Relaxed structures from a DFT study of interstitial Na at the extrinsic stacking fault on (0001) in GaN (P63mc)

They can include metastable forms and reference structures, such as a clean host or a free molecule. Learned potentials proposed many of the starting structures, and made any amorphous part.

A guest at one site (Ga132N132Na, charge +1), relaxed in r2SCAN:
265
Lattice="9.551 -5.5143 0 0 11.0286 0 0 0 28.5262" pbc="T T T"
N 4.776 -2.757 1.944
N 7.96 -2.757 1.944
N 0 0 1.944
N 3.184 0 1.944
N 6.368 0 1.944
N 1.592 2.757 1.944
N 4.776 2.757 1.944
N 7.959 2.757 1.944
N 0 5.514 1.944
N 3.184 5.515 1.944
N 6.367 5.514 1.944
N 1.592 8.272 1.944
Ga 6.368 -3.676 2.576
Ga 1.592 -0.918 2.578
Ga 4.776 -0.918 2.578
Ga 7.96 -0.919 2.578
Ga 0.001 1.838 2.578
Ga 3.184 1.838 2.578
Ga 6.367 1.838 2.578
Ga 1.593 4.595 2.578
Ga 4.775 4.595 2.578
Ga 7.959 4.595 2.578
Ga 0 7.353 2.576
Ga 3.184 7.353 2.578
N 6.368 -3.676 4.529
N 1.592 -0.918 4.532
N 4.776 -0.918 4.532
N 7.96 -0.919 4.533
N 0.001 1.838 4.532
N 3.184 1.838 4.532
N 6.367 1.838 4.532
N 1.593 4.595 4.532
N 4.775 4.595 4.532
N 7.959 4.595 4.533
N 0 7.353 4.529
N 3.184 7.354 4.533
Ga 4.777 -2.756 5.16
Ga 7.959 -2.759 5.16
Ga -0.001 0 5.163
Ga 3.184 0.001 5.162
Ga 6.369 0 5.163
Ga 1.592 2.757 5.162
Ga 4.775 2.757 5.162
Ga 7.959 2.756 5.16
Ga 0.002 5.516 5.16
Ga 3.184 5.516 5.163
Ga 6.366 5.516 5.16
Ga 1.59 8.273 5.16
N 4.78 -2.754 7.116
N 7.96 -2.761 7.116
N 3.184 0.001 7.12
N 6.372 -0.002 7.122
N 1.592 2.757 7.12
N 4.776 2.757 7.12
N 7.959 2.753 7.116
N 0.004 5.517 7.116
N 3.184 5.519 7.122
N 6.363 5.517 7.116
N 9.547 5.512 7.122
N 1.588 8.274 7.116
Ga 1.592 -0.918 7.745
Ga 4.776 -0.918 7.745
Ga 7.969 -0.924 7.738
Ga 0.001 1.838 7.745
Ga 3.184 1.838 7.749
Ga 6.367 1.838 7.745
Ga 1.593 4.596 7.745
Ga 4.775 4.596 7.745
Ga 7.95 4.59 7.738
Ga 3.184 7.364 7.738
Ga 6.368 -3.676 7.751
Ga 0 7.353 7.751
N 6.368 -3.676 9.713
N 1.587 -0.913 9.707
N 4.781 -0.913 9.707
N 7.985 -0.933 9.695
N 0.002 1.831 9.707
N 3.184 1.839 9.707
N 6.365 1.831 9.707
N 1.6 4.597 9.707
N 4.768 4.597 9.707
N 7.934 4.581 9.695
N 0 7.353 9.713
N 3.184 7.382 9.695
Ga 7.966 -2.766 10.34
Ga 4.78 -2.747 10.34
Ga 3.184 0.001 10.333
Ga 6.398 -0.017 10.288
Ga 7.953 2.749 10.34
Ga 1.593 2.757 10.333
Ga 4.775 2.757 10.333
Ga 0.011 5.514 10.34
Ga 3.184 5.549 10.288
Ga 6.357 5.514 10.34
Ga 9.521 5.497 10.288
Ga 1.587 8.282 10.34
N 7.979 -2.78 12.302
N 4.786 -2.728 12.302
N 6.485 -0.067 12.254
N 3.184 0.008 12.303
N 7.939 2.734 12.302
N 1.599 2.754 12.303
N 4.769 2.754 12.303
N 9.434 5.447 12.254
N 0.03 5.509 12.302
N 6.338 5.509 12.302
N 3.184 5.65 12.254
N 1.582 8.301 12.302
Ga 1.393 0.805 12.859
Ga 4.974 0.805 12.859
Ga 3.184 3.906 12.859
Ga 6.401 -1.878 12.956
Ga 3.184 -1.83 12.953
Ga 8.011 0.911 12.956
Ga 9.518 3.636 12.956
Ga 0.007 3.673 12.953
Ga 6.361 3.673 12.953
Ga 7.907 6.425 12.956
Ga 1.574 6.483 12.956
Ga 4.794 6.483 12.956
Na 3.184 1.839 13.613
N 3.184 -1.837 14.906
N 6.371 -1.839 14.904
N 1.593 0.92 14.906
N 4.775 0.92 14.906
N 7.962 0.917 14.904
N 0.001 3.676 14.906
N 3.184 3.676 14.906
N 6.367 3.676 14.906
N 9.548 3.676 14.904
N 1.593 6.437 14.904
N 4.775 6.437 14.904
N 7.957 6.431 14.904
Ga 6.368 -3.676 15.563
Ga 9.546 -3.675 15.559
Ga 4.777 -0.924 15.559
Ga 7.962 -0.92 15.559
Ga 6.373 1.84 15.559
Ga 1.588 4.6 15.559
Ga 4.78 4.6 15.559
Ga 7.957 4.594 15.559
Ga 0 7.353 15.563
Ga 3.184 7.356 15.559
Ga 1.59 10.105 15.559
Ga 3.184 1.838 15.809
N 6.368 -3.676 17.507
N 1.594 -0.918 17.51
N 4.774 -0.918 17.51
N 7.958 -0.918 17.507
N 0.001 1.84 17.51
N 6.366 1.84 17.51
N 1.591 4.594 17.51
N 4.776 4.594 17.51
N 7.961 4.596 17.507
N 0 7.353 17.507
N 3.184 7.351 17.507
N 3.184 1.838 17.655
Ga 7.956 -2.755 18.161
Ga 0 0 18.164
Ga 3.184 -0.04 18.209
Ga 6.368 0 18.164
Ga 9.548 0.003 18.161
Ga 1.557 2.777 18.209
Ga 4.81 2.777 18.209
Ga 7.963 2.759 18.161
Ga 3.184 5.515 18.164
Ga 6.371 5.517 18.161
Ga 1.592 8.268 18.161
Ga 4.776 8.268 18.161
N 4.776 -2.757 20.105
N 7.959 -2.757 20.105
N 0.001 0.001 20.108
N 3.184 -0.009 20.135
N 6.367 0.001 20.108
N 1.584 2.762 20.135
N 4.783 2.762 20.135
N 7.96 2.757 20.105
N 0 5.515 20.105
N 3.184 5.514 20.108
N 6.368 5.515 20.105
N 1.592 8.271 20.105
Ga 6.367 -3.676 20.754
Ga 9.543 -3.679 20.766
Ga 4.782 -0.924 20.766
Ga 7.96 -0.919 20.755
Ga 3.184 1.838 20.764
Ga 6.375 1.836 20.766
Ga 1.591 4.604 20.766
Ga 4.777 4.604 20.766
Ga 7.959 4.595 20.755
Ga 0 7.353 20.754
Ga 3.184 7.353 20.755
Ga 1.586 10.105 20.766
N 6.368 -3.676 22.699
N 9.549 -3.677 22.707
N 4.778 -0.92 22.707
N 7.96 -0.919 22.699
N 3.184 1.838 22.706
N 6.37 1.837 22.707
N 1.592 4.598 22.707
N 4.776 4.598 22.707
N 7.959 4.595 22.699
N 0 7.353 22.699
N 3.184 7.353 22.699
N 1.59 10.108 22.707
Ga 7.958 -2.756 23.348
Ga 3.184 -0.001 23.348
Ga 6.37 -0.001 23.35
Ga 9.55 0.001 23.348
Ga 1.591 2.758 23.348
Ga 4.777 2.758 23.348
Ga 7.961 2.758 23.348
Ga 3.184 5.517 23.35
Ga 6.369 5.516 23.348
Ga 9.549 5.513 23.35
Ga 1.592 8.27 23.348
Ga 4.776 8.27 23.348
N 4.776 -2.758 25.293
N 7.959 -2.757 25.293
N 0 0 25.294
N 3.184 0 25.293
N 6.368 0 25.294
N 1.592 2.758 25.293
N 4.776 2.758 25.293
N 7.96 2.758 25.293
N -0.001 5.515 25.293
N 3.184 5.515 25.294
N 6.368 5.515 25.293
N 1.592 8.271 25.293
Ga 6.368 -3.676 25.935
Ga 1.592 -0.919 25.934
Ga 4.776 -0.919 25.934
Ga 7.96 -0.919 25.935
Ga 0 1.838 25.934
Ga 3.184 1.838 25.933
Ga 6.368 1.839 25.934
Ga 1.592 4.596 25.934
Ga 4.776 4.596 25.934
Ga 7.959 4.595 25.935
Ga 0 7.353 25.935
Ga 3.184 7.353 25.935
N 6.368 -3.676 27.883
N 1.592 -0.919 27.882
N 4.776 -0.919 27.882
N 7.96 -0.919 27.883
N 0 1.838 27.882
N 3.184 1.838 27.882
N 6.368 1.838 27.882
N 1.592 4.596 27.882
N 4.776 4.596 27.882
N 7.959 4.595 27.883
N 0 7.353 27.883
N 3.184 7.353 27.883
Ga 4.776 -2.757 28.52
Ga 7.96 -2.757 28.52
Ga 0 0 28.519
Ga 3.184 0 28.519
Ga 6.368 0 28.519
Ga 1.592 2.757 28.519
Ga 4.776 2.757 28.519
Ga 7.959 2.757 28.52
Ga 0 5.514 28.52
Ga 3.184 5.515 28.519
Ga 6.367 5.514 28.52
Ga 1.592 8.272 28.52

A guest at one site (Ga132N132Na, charge +1), relaxed in r2SCAN:
265
Lattice="9.551 -5.5143 0 0 11.0286 0 0 0 28.5262" pbc="T T T"
N 4.776 -2.756 1.939
N 7.961 -2.758 1.939
N 0 0.001 1.943
N 3.183 0.001 1.943
N 6.366 -0.001 1.939
N 1.591 2.757 1.943
N 4.773 2.756 1.939
N 7.958 2.758 1.939
N 0.001 5.515 1.939
N 3.182 5.515 1.939
N 6.367 5.514 1.939
N 1.591 8.275 1.939
Ga 6.368 -3.676 2.566
Ga 1.591 -0.918 2.575
Ga 4.775 -0.918 2.571
Ga 7.959 -0.92 2.566
Ga 0 1.838 2.575
Ga 3.183 1.838 2.575
Ga 6.365 1.838 2.566
Ga 1.591 4.595 2.571
Ga 4.774 4.594 2.566
Ga 7.959 4.596 2.571
Ga 0 7.354 2.566
Ga 3.183 7.354 2.566
N 6.37 -3.676 4.521
N 1.591 -0.917 4.535
N 4.776 -0.919 4.53
N 7.96 -0.921 4.521
N 0.001 1.838 4.535
N 3.182 1.838 4.535
N 6.364 1.838 4.521
N 1.591 4.596 4.53
N 4.773 4.593 4.521
N 7.958 4.595 4.53
N 0.001 7.355 4.521
N 3.182 7.355 4.521
Ga 6.373 0.002 5.146
Ga 9.547 0.005 5.146
Ga 7.957 2.752 5.146
Ga 3.187 5.519 5.146
Ga 6.361 5.516 5.146
Ga 4.777 8.266 5.146
Ga 7.958 -2.756 5.157
Ga 3.185 0 5.162
Ga 1.591 2.759 5.162
Ga 4.776 2.758 5.157
Ga 9.549 5.514 5.162
Ga 1.591 8.271 5.157
N 7.958 -2.756 7.116
N 3.193 -0.005 7.131
N 6.382 0.001 7.103
N 9.543 0.013 7.103
N 7.952 2.745 7.103
N 1.591 2.768 7.131
N 4.776 2.758 7.116
N 3.191 5.527 7.103
N 6.352 5.515 7.103
N 9.541 5.509 7.131
N 1.591 8.271 7.116
N 4.782 8.259 7.103
Ga 9.546 -3.673 7.749
Ga 4.807 -0.937 7.699
Ga 7.967 -0.919 7.746
Ga 3.188 1.841 7.749
Ga 6.362 1.831 7.746
Ga 9.547 1.846 7.746
Ga 1.591 4.632 7.699
Ga 4.766 4.595 7.746
Ga 7.927 4.578 7.699
Ga 6.372 7.346 7.746
Ga 3.187 7.361 7.746
Ga 1.591 10.105 7.749
N 4.893 -0.986 9.662
N 1.591 -0.91 9.714
N 7.99 -0.924 9.707
N 0.007 1.834 9.714
N 3.176 1.834 9.714
N 6.347 1.814 9.707
N 9.54 1.868 9.707
N 7.841 4.528 9.662
N 4.744 4.591 9.707
N 1.591 4.731 9.662
N 6.387 7.329 9.707
N 3.194 7.382 9.707
Ga 3.38 -0.113 10.26
Ga 1.591 2.985 10.26
Ga 9.354 5.401 10.26
Ga 7.965 -2.76 10.357
Ga 6.419 -0.008 10.36
Ga 9.532 0.05 10.36
Ga 7.925 2.717 10.36
Ga 4.769 2.754 10.357
Ga 6.315 5.506 10.36
Ga 3.202 5.564 10.36
Ga 4.808 8.231 10.36
Ga 1.591 8.279 10.357
Na 1.591 0.92 11.026
N 4.778 -2.758 12.308
N 7.959 -2.757 12.31
N 0 0.001 12.312
N 3.183 0.001 12.312
N 6.37 -0.002 12.308
N 1.591 2.757 12.312
N 4.775 2.758 12.31
N 7.955 2.756 12.308
N 0 5.518 12.308
N 3.183 5.519 12.308
N 6.364 5.513 12.308
N 1.591 8.272 12.31
Ga 6.369 -1.839 12.963
Ga 9.546 -1.834 12.964
Ga 4.78 0.921 12.964
Ga 7.959 0.92 12.968
Ga 3.187 3.68 12.964
Ga 6.365 3.676 12.963
Ga 9.549 3.671 12.964
Ga 1.591 6.436 12.963
Ga 4.775 6.434 12.968
Ga 7.953 6.435 12.964
Ga 3.184 9.186 12.964
Ga 1.591 0.92 13.218
N 7.959 -4.592 14.915
N 6.364 -1.836 14.911
N 9.549 -1.84 14.915
N 4.774 0.922 14.915
N 7.959 0.919 14.912
N 3.185 3.675 14.915
N 6.369 3.678 14.911
N 1.591 6.431 14.911
N 4.775 6.434 14.912
N 0.002 9.19 14.915
N 3.181 9.19 14.915
N 1.591 0.919 15.064
Ga 6.363 -3.673 15.565
Ga 9.515 -3.656 15.614
Ga 4.774 -0.918 15.565
Ga 7.954 -0.917 15.565
Ga 6.371 1.841 15.565
Ga 3.218 1.859 15.614
Ga 1.591 4.595 15.565
Ga 4.78 4.598 15.565
Ga 7.959 4.596 15.565
Ga 0 7.348 15.565
Ga 3.183 7.348 15.565
Ga 1.591 10.069 15.614
N 6.365 -3.674 17.51
N 9.542 -3.671 17.542
N 4.773 -0.918 17.511
N 7.956 -0.918 17.51
N 3.192 1.843 17.542
N 6.368 1.84 17.51
N 1.591 4.594 17.511
N 4.777 4.596 17.51
N 7.96 4.597 17.511
N 0 7.35 17.51
N 3.182 7.35 17.51
N 1.591 10.1 17.542
Ga 7.948 -2.751 18.176
Ga 3.187 -0.002 18.175
Ga 6.366 0.002 18.162
Ga 9.549 -0.002 18.162
Ga 1.591 2.761 18.175
Ga 4.786 2.764 18.176
Ga 7.961 2.757 18.162
Ga 3.184 5.513 18.162
Ga 6.368 5.517 18.162
Ga 9.547 5.513 18.175
Ga 1.591 8.26 18.176
Ga 4.773 8.272 18.162
N 9.55 -5.514 20.115
N 4.774 -2.757 20.107
N 7.955 -2.755 20.115
N 3.184 0 20.115
N 6.366 0.001 20.107
N 9.55 -0.001 20.107
N 1.591 2.758 20.115
N 4.779 2.759 20.116
N 7.96 2.757 20.107
N 3.184 5.514 20.107
N 6.367 5.515 20.107
N 1.591 8.268 20.115
Ga 9.549 -3.675 20.756
Ga 4.776 -0.92 20.755
Ga 7.958 -0.917 20.755
Ga 3.185 1.839 20.756
Ga 6.369 1.838 20.755
Ga 9.549 1.836 20.755
Ga 1.591 4.597 20.755
Ga 4.776 4.598 20.755
Ga 7.957 4.595 20.755
Ga 3.185 7.351 20.755
Ga 6.364 7.352 20.755
Ga 1.591 10.108 20.756
N 6.366 -3.676 22.7
N 9.55 -3.676 22.701
N 1.591 -0.919 22.701
N 4.776 -0.919 22.7
N 7.959 -0.918 22.7
N 3.184 1.839 22.701
N 6.368 1.838 22.7
N 9.55 1.838 22.7
N 1.591 4.596 22.7
N 4.775 4.596 22.7
N 7.958 4.595 22.7
N 3.184 7.352 22.7
Ga 4.775 -2.757 23.342
Ga 7.958 -2.757 23.341
Ga -0.001 0 23.341
Ga 3.183 0 23.341
Ga 6.367 0 23.342
Ga 1.591 2.758 23.341
Ga 4.775 2.758 23.341
Ga 7.959 2.757 23.342
Ga -0.001 5.514 23.342
Ga 3.183 5.514 23.342
Ga 6.367 5.515 23.342
Ga 1.591 8.271 23.341
N 4.775 -2.757 25.29
N 7.959 -2.757 25.29
N -0.001 0 25.289
N 3.183 0 25.289
N 6.367 0 25.29
N 1.591 2.757 25.289
N 4.775 2.757 25.29
N 7.959 2.757 25.29
N 0 5.514 25.29
N 3.183 5.514 25.29
N 6.367 5.514 25.29
N 1.591 8.272 25.29
Ga 6.367 -3.676 25.927
Ga 1.591 -0.919 25.927
Ga 4.775 -0.919 25.927
Ga 7.959 -0.919 25.927
Ga 0 1.838 25.927
Ga 3.183 1.838 25.927
Ga 6.367 1.838 25.927
Ga 1.591 4.595 25.927
Ga 4.775 4.595 25.927
Ga 7.959 4.596 25.927
Ga 0 7.353 25.927
Ga 3.183 7.353 25.927
N 6.367 -3.676 27.878
N 1.591 -0.918 27.878
N 4.774 -0.918 27.878
N 7.959 -0.919 27.878
N 0 1.838 27.878
N 3.182 1.838 27.878
N 6.367 1.838 27.878
N 1.591 4.595 27.878
N 4.775 4.595 27.878
N 7.96 4.596 27.878
N 0 7.353 27.878
N 3.183 7.353 27.878
Ga 4.775 -2.756 28.511
Ga 7.96 -2.758 28.511
Ga 0 0.001 28.514
Ga 3.183 0.001 28.514
Ga 6.367 0 28.511
Ga 1.591 2.757 28.514
Ga 4.774 2.757 28.511
Ga 7.959 2.758 28.511
Ga 0 5.514 28.511
Ga 3.183 5.514 28.511
Ga 6.367 5.514 28.511
Ga 1.591 8.273 28.511

A guest at one site (Ga132N132Na, charge +1), relaxed in r2SCAN:
265
Lattice="9.551 -5.5143 0 0 11.0286 0 0 0 28.5262" pbc="T T T"
Ga 4.776 -2.757 0.001
Ga 7.96 -2.756 0
Ga 0 0 -0.001
Ga 3.185 0 0
Ga 6.368 0 0.001
Ga 1.592 2.758 0
Ga 4.776 2.757 0.001
Ga 7.959 2.757 0
Ga 0 5.514 0.001
Ga 3.184 5.514 0.001
Ga 6.367 5.514 0
Ga 1.593 8.271 0
N 4.776 -2.757 1.948
N 7.96 -2.757 1.948
N 0 0 1.947
N 3.184 0 1.948
N 6.368 0 1.948
N 1.592 2.758 1.948
N 4.776 2.757 1.948
N 7.96 2.757 1.948
N 0 5.514 1.948
N 3.184 5.514 1.948
N 6.368 5.514 1.948
N 1.592 8.271 1.948
Ga 6.368 -3.676 2.585
Ga 1.592 -0.919 2.584
Ga 4.776 -0.919 2.585
Ga 7.96 -0.919 2.585
Ga 0.001 1.838 2.584
Ga 3.184 1.838 2.585
Ga 6.368 1.838 2.585
Ga 1.592 4.595 2.585
Ga 4.776 4.595 2.585
Ga 7.96 4.595 2.584
Ga 0.001 7.353 2.585
Ga 3.184 7.352 2.585
N 6.368 -3.676 4.536
N 1.592 -0.919 4.535
N 4.776 -0.919 4.536
N 7.96 -0.919 4.536
N 0.001 1.838 4.535
N 3.184 1.838 4.536
N 6.367 1.838 4.536
N 1.592 4.596 4.536
N 4.776 4.595 4.536
N 7.96 4.595 4.535
N 0.001 7.353 4.536
N 3.185 7.352 4.536
Ga 4.776 -2.757 5.17
Ga 7.96 -2.757 5.169
Ga 0 0 5.168
Ga 3.184 0 5.169
Ga 6.368 0 5.17
Ga 1.592 2.758 5.169
Ga 4.776 2.757 5.17
Ga 7.959 2.757 5.169
Ga 0 5.514 5.17
Ga 3.184 5.514 5.17
Ga 6.368 5.514 5.169
Ga 1.593 8.272 5.169
N 4.777 -2.758 7.124
N 7.961 -2.756 7.122
N 0 0 7.122
N 3.185 -0.001 7.122
N 6.368 0 7.124
N 1.591 2.758 7.122
N 4.775 2.757 7.124
N 7.958 2.757 7.122
N 0 5.515 7.124
N 3.184 5.514 7.124
N 6.367 5.513 7.122
N 1.594 8.272 7.122
Ga 6.37 -3.678 7.75
Ga 3.182 1.837 7.75
Ga 0 7.355 7.75
Ga 1.592 -0.919 7.752
Ga 4.777 -0.919 7.755
Ga 7.959 -0.919 7.755
Ga 0 1.838 7.752
Ga 6.368 1.837 7.755
Ga 1.593 4.596 7.755
Ga 4.775 4.595 7.755
Ga 7.96 4.595 7.752
Ga 3.184 7.352 7.755
N 6.374 -3.68 9.705
N 1.592 -0.919 9.709
N 4.777 -0.92 9.713
N 7.96 -0.917 9.713
N 0 1.838 9.709
N 3.178 1.835 9.705
N 6.366 1.837 9.713
N 1.592 4.597 9.713
N 4.775 4.594 9.713
N 7.96 4.595 9.709
N 0 7.359 9.705
N 3.186 7.352 9.713
Ga 4.785 -2.763 10.329
Ga 7.961 -2.758 10.334
Ga 0 0 10.337
Ga 3.183 -0.001 10.334
Ga 6.368 0 10.343
Ga 1.591 2.757 10.334
Ga 4.767 2.752 10.329
Ga 7.959 2.758 10.334
Ga 0 5.525 10.329
Ga 3.184 5.514 10.343
Ga 6.369 5.513 10.334
Ga 1.593 8.273 10.334
N 4.801 -2.772 12.288
N 7.967 -2.756 12.299
N 0 0 12.298
N 3.182 -0.008 12.299
N 6.368 0 12.307
N 4.751 2.743 12.288
N 1.585 2.759 12.299
N 7.954 2.763 12.299
N 0 5.543 12.288
N 3.184 5.514 12.307
N 6.37 5.507 12.299
N 1.598 8.277 12.299
Ga 7.961 -4.596 12.928
Ga 3.214 -1.856 12.885
Ga 6.379 -1.839 12.936
Ga 1.591 0.918 12.928
Ga 4.769 0.91 12.936
Ga 7.955 0.929 12.936
Ga 0 3.711 12.885
Ga 3.173 3.675 12.936
Ga 6.337 3.659 12.885
Ga 1.597 6.443 12.936
Ga 4.782 6.424 12.936
Ga 0 9.192 12.928
N 3.301 -1.906 14.849
N 6.251 3.609 14.849
N 0 3.811 14.849
N 7.967 -4.599 14.897
N 6.398 -1.844 14.898
N 1.585 0.915 14.897
N 4.755 0.896 14.898
N 7.95 0.949 14.898
N 3.153 3.67 14.898
N 4.797 6.41 14.898
N 1.602 6.463 14.898
N 0 9.199 14.897
Ga 1.791 -1.034 15.453
Ga 0 2.067 15.453
Ga 7.761 4.481 15.453
Ga 6.375 -3.681 15.55
Ga 4.828 -0.928 15.551
Ga 7.941 -0.869 15.551
Ga 3.176 1.834 15.55
Ga 6.334 1.797 15.551
Ga 1.61 4.645 15.551
Ga 4.723 4.586 15.551
Ga 3.218 7.312 15.551
Ga 0 7.361 15.55
Na 0 0 16.207
N 6.371 -3.678 17.503
N 1.591 -0.918 17.498
N 4.779 -0.923 17.499
N 7.961 -0.914 17.499
N 0 1.837 17.498
N 3.181 1.836 17.503
N 6.363 1.837 17.499
N 1.591 4.6 17.499
N 4.772 4.592 17.499
N 7.961 4.596 17.498
N 0 7.356 17.503
N 3.189 7.351 17.499
Ga 4.781 -2.76 18.156
Ga 7.959 -2.752 18.156
Ga 3.189 -0.002 18.156
Ga 6.368 0 18.16
Ga 1.593 2.763 18.156
Ga 4.771 2.754 18.156
Ga 7.955 2.754 18.156
Ga 0 5.52 18.156
Ga 3.184 5.514 18.16
Ga 6.363 5.512 18.156
Ga 1.597 8.268 18.156
Ga 0 0 18.404
N 4.777 -2.758 20.102
N 7.962 -2.758 20.105
N 3.182 -0.001 20.105
N 6.368 0 20.101
N 1.59 2.757 20.105
N 4.774 2.756 20.102
N 7.959 2.76 20.105
N 0 5.516 20.102
N 3.184 5.515 20.101
N 6.369 5.513 20.105
N 1.593 8.274 20.105
N 0 0 20.248
Ga 6.368 -3.676 20.756
Ga 1.627 -0.939 20.802
Ga 4.779 -0.92 20.754
Ga 7.959 -0.915 20.754
Ga 3.184 1.838 20.756
Ga 6.365 1.836 20.754
Ga 0 1.878 20.802
Ga 1.593 4.599 20.754
Ga 4.772 4.594 20.754
Ga 7.925 4.576 20.802
Ga 0 7.352 20.756
Ga 3.187 7.35 20.754
N 6.368 -3.676 22.7
N 1.6 -0.923 22.728
N 4.777 -0.919 22.697
N 7.959 -0.918 22.697
N 0 1.847 22.728
N 3.183 1.838 22.7
N 6.368 1.838 22.697
N 1.593 4.596 22.697
N 4.775 4.596 22.697
N 7.952 4.591 22.728
N 0 7.353 22.7
N 3.184 7.352 22.697
Ga 4.775 -2.757 23.347
Ga 6.368 0 23.347
Ga 4.777 2.758 23.347
Ga 0 5.514 23.347
Ga 3.184 5.515 23.347
Ga 7.953 -2.752 23.359
Ga 0 0 23.358
Ga 3.192 0.003 23.359
Ga 7.958 2.749 23.359
Ga 1.599 2.763 23.359
Ga 6.36 5.517 23.359
Ga 1.594 8.264 23.359
N 4.775 -2.757 25.292
N 7.957 -2.756 25.299
N 0 0 25.299
N 3.187 0.002 25.299
N 6.368 0 25.291
N 1.595 2.759 25.299
N 4.777 2.758 25.292
N 7.96 2.755 25.299
N 0 5.514 25.292
N 3.184 5.515 25.291
N 6.365 5.516 25.299
N 1.592 8.269 25.299
Ga 6.366 -3.675 25.942
Ga 1.593 -0.919 25.94
Ga 4.778 -0.919 25.94
Ga 7.959 -0.917 25.94
Ga 0 1.84 25.94
Ga 3.186 1.84 25.942
Ga 6.366 1.837 25.94
Ga 1.593 4.597 25.94
Ga 4.774 4.595 25.94
Ga 7.959 4.595 25.94
Ga 0 7.35 25.942
Ga 3.186 7.351 25.94
N 6.367 -3.676 27.886
N 1.593 -0.919 27.885
N 4.777 -0.919 27.885
N 7.96 -0.918 27.885
N 0.001 1.839 27.885
N 3.185 1.839 27.886
N 6.367 1.838 27.885
N 1.592 4.596 27.885
N 4.775 4.595 27.885
N 7.959 4.595 27.885
N 0.001 7.352 27.886
N 3.185 7.352 27.885
